Crystal record: HfPtCuIn (P4222)

This crystal was derived from HfPdCuIn (F-43m; itself a constructed crystal) by replacing Pd by Pt, then rearranging the In and Hf atoms into a pattern of space group P4222.

We optimised the atoms and lattice with plane-wave r2SCAN in VASP, keeping the symmetry. For comparison we relaxed it with PBEsol (VASP) and the machine-learned potential PET-OMat-S.

Computing times, on virtual CPUs of a shared Intel Xeon server
Method | k-points | One run
r2SCAN (VASP) | 5×5×5 | not given
r2SCAN (GPAW) | 5×5×5 | 14 min on 8 CPUs
PBEsol (VASP) | 5×5×5 | not given
mBEEF (VASP) | 5×5×5 | not given
PET-OMat-S | n/a | under 1 s on 1 CPU
One run is the wall time to compute the 16-atom cell from scratch, at fixed geometry with those k-points, plus any analysis of its bands, orbitals and charges, which differs between methods.

The density of states is a broadened average over interpolated bands, and can be 20% or more from the value at the Fermi level itself.

Formation energy (eV/atom): r2SCAN gives −0.509, PBEsol gives −0.454, PET-OMat-S gives −0.456
Volume per atom (Å³): r2SCAN gives 17.55, PBEsol gives 17.23, PET-OMat-S gives 17.99
Density of states within 0.4 eV of E_F (states/eV per atom): r2SCAN gives 0.43, PBEsol gives 0.49

It has no band gap in r2SCAN.

At 0 K, PET-OMat-S finds a vibration that is very soft or unstable. In r2SCAN another ordering, of space group F-43m, lies 122 meV/atom lower.

data_HfPtCuIn
_symmetry_space_group_name_H-M 'P4222'
_symmetry_Int_Tables_number 93
_cell_length_a 6.572
_cell_length_b 6.572
_cell_length_c 6.499
_cell_angle_alpha 90
_cell_angle_beta 90
_cell_angle_gamma 90
loop_
_atom_site_label
_atom_site_fract_x
_atom_site_fract_y
_atom_site_fract_z
Cu1 0.2508 0.7492 0.25
Pt1 0.2271 0.2271 0.25
In1 0 0.5 0
In2 0.5 0.5 0
Hf1 0 0 0
Hf2 0.5 0 0